Relaxed surfaces of TaWC2 (P63/mmc)

Miller indices refer to the conventional cell with roughly a = 3.0 Å, c = 11.0 Å. A slab's termination, or an adsorbate's site, needn't be the most stable one. Unless it was free, the lattice is the bulk crystal's, which may come from another functional.

A (10-12) slab (20 C, 10 Ta and 10 W atoms), relaxed in r2SCAN:
40
Lattice="2.9834 0 0 0 12.5222 0 0 0 27.1004" pbc="T T F"
C 0 8.054 7.699
W 1.492 6.632 7.829
C 1.492 4.719 8.72
Ta 1.492 9.213 8.735
Ta 0 3.04 8.915
C 1.492 1.54 9.187
C 1.492 7.247 9.82
W 1.492 11.969 10.015
W 0 5.611 10.075
C 0 10.38 10.106
C 0 3.644 11.015
Ta 0 8.29 11.145
Ta 1.492 1.974 11.275
C 0 0.251 11.366
C 0 6.207 12.184
W 0 10.847 12.335
W 1.492 4.595 12.396
C 1.492 9.237 12.559
C 1.492 2.647 13.424
Ta 0 0.93 13.55
Ta 1.492 7.191 13.55
C 1.492 11.735 13.677
C 1.492 5.145 14.541
W 1.492 9.788 14.704
W 0 3.535 14.765
C 0 8.175 14.916
C 0 1.609 15.735
Ta 1.492 12.408 15.826
Ta 0 6.092 15.955
C 0 10.738 16.086
C 0 4.003 16.994
W 0 8.771 17.025
W 1.492 2.414 17.085
C 1.492 7.135 17.281
C 1.492 0.32 17.914
Ta 0 11.342 18.185
Ta 1.492 5.17 18.365
C 1.492 9.663 18.381
W 1.492 7.75 19.271
C 0 6.328 19.402
